Relaxed surfaces of AuMo3Te3 (P63/m)

Miller indices refer to the conventional cell with roughly a = 9.3 Å, c = 4.6 Å. A slab's termination, or an adsorbate's site, needn't be the most stable one. Unless it was free, the lattice is the bulk crystal's, which may come from another functional.

A (10-10) slab (4 Au, 12 Mo and 12 Te atoms), relaxed in r2SCAN+rVV10:
28
Lattice="4.5278 0 0 0 9.4834 0 0 0 28.9164" pbc="T T F"
Te 3.396 6.124 7.377
Te 1.132 2.999 7.451
Au 1.132 0.831 8.843
Mo 1.132 5.392 8.94
Mo 3.396 3.907 9.084
Te 1.132 7.965 9.961
Mo 3.396 6.3 10.169
Mo 1.132 3.291 10.504
Te 3.396 1.557 10.916
Mo 1.132 5.707 11.601
Mo 3.396 4.193 11.753
Te 3.396 6.767 12.988
Au 3.396 9.454 13.099
Te 1.132 3.535 13.397
Te 3.396 1.207 15.519
Au 1.132 4.771 15.817
Te 1.132 7.458 15.929
Mo 1.132 0.549 17.163
Mo 3.396 8.518 17.315
Te 1.132 3.185 18
Mo 3.396 1.451 18.413
Mo 1.132 7.925 18.747
Te 3.396 6.26 18.955
Mo 1.132 0.835 19.832
Mo 3.396 8.833 19.977
Au 3.396 3.91 20.073
Te 3.396 1.742 21.466
Te 1.132 8.101 21.539

A (12-30) slab (8 Au, 24 Mo and 24 Te atoms), relaxed in r2SCAN+rVV10 with the first 30 atoms held:
56
Lattice="4.5278 0 0 0 25.0906 0 0 0 30.0939" pbc="T T F"
Mo 1.132 2.278 11.836
Mo 3.396 10.267 12.049
Mo 1.132 11.762 12.351
Au 1.132 16.13 12.46
Te 3.396 7.52 12.894
Te 1.132 24.746 12.891
Mo 1.132 9.258 13.193
Te 3.396 2.889 13.491
Te 1.132 18.617 13.498
Mo 3.396 12.248 13.797
Te 1.132 13.987 14.096
Te 3.396 21.851 14.099
Au 3.396 5.377 14.53
Mo 3.396 9.744 14.638
Mo 1.132 11.239 14.94
Mo 3.396 19.228 15.154
Mo 1.132 20.723 15.456
Au 1.132 0 15.564
Te 1.132 8.616 15.995
Te 3.396 16.48 15.998
Mo 1.132 18.219 16.297
Te 1.132 2.488 16.602
Te 3.396 11.85 16.596
Mo 3.396 21.209 16.901
Te 3.396 5.721 17.203
Te 1.132 22.948 17.2
Au 3.396 14.337 17.634
Mo 3.396 18.705 17.743
Mo 1.132 20.2 18.045
Mo 3.396 3.099 18.258
Te 1.132 0.9 7.219
Te 3.396 4.038 7.976
Mo 3.396 1.381 8.877
Mo 1.132 2.853 9.2
Te 3.396 23.681 9.272
Mo 1.132 0.345 9.961
Te 1.132 9.999 10.171
Mo 3.396 3.306 10.676
Au 1.132 7.499 10.718
Te 1.132 4.933 11.013
Te 3.396 12.94 11.104
Mo 3.396 0.784 11.447
Au 3.396 22.89 11.715
Au 1.132 7.577 18.379
Mo 1.132 4.592 18.647
Te 1.132 17.527 18.99
Te 3.396 0.444 19.081
Mo 1.132 2.07 19.418
Au 3.396 22.968 19.376
Te 3.396 20.468 19.923
Mo 3.396 5.032 20.133
Te 1.132 6.786 20.821
Mo 3.396 2.523 20.894
Mo 1.132 3.995 21.217
Te 1.132 1.339 22.118
Te 3.396 4.476 22.875
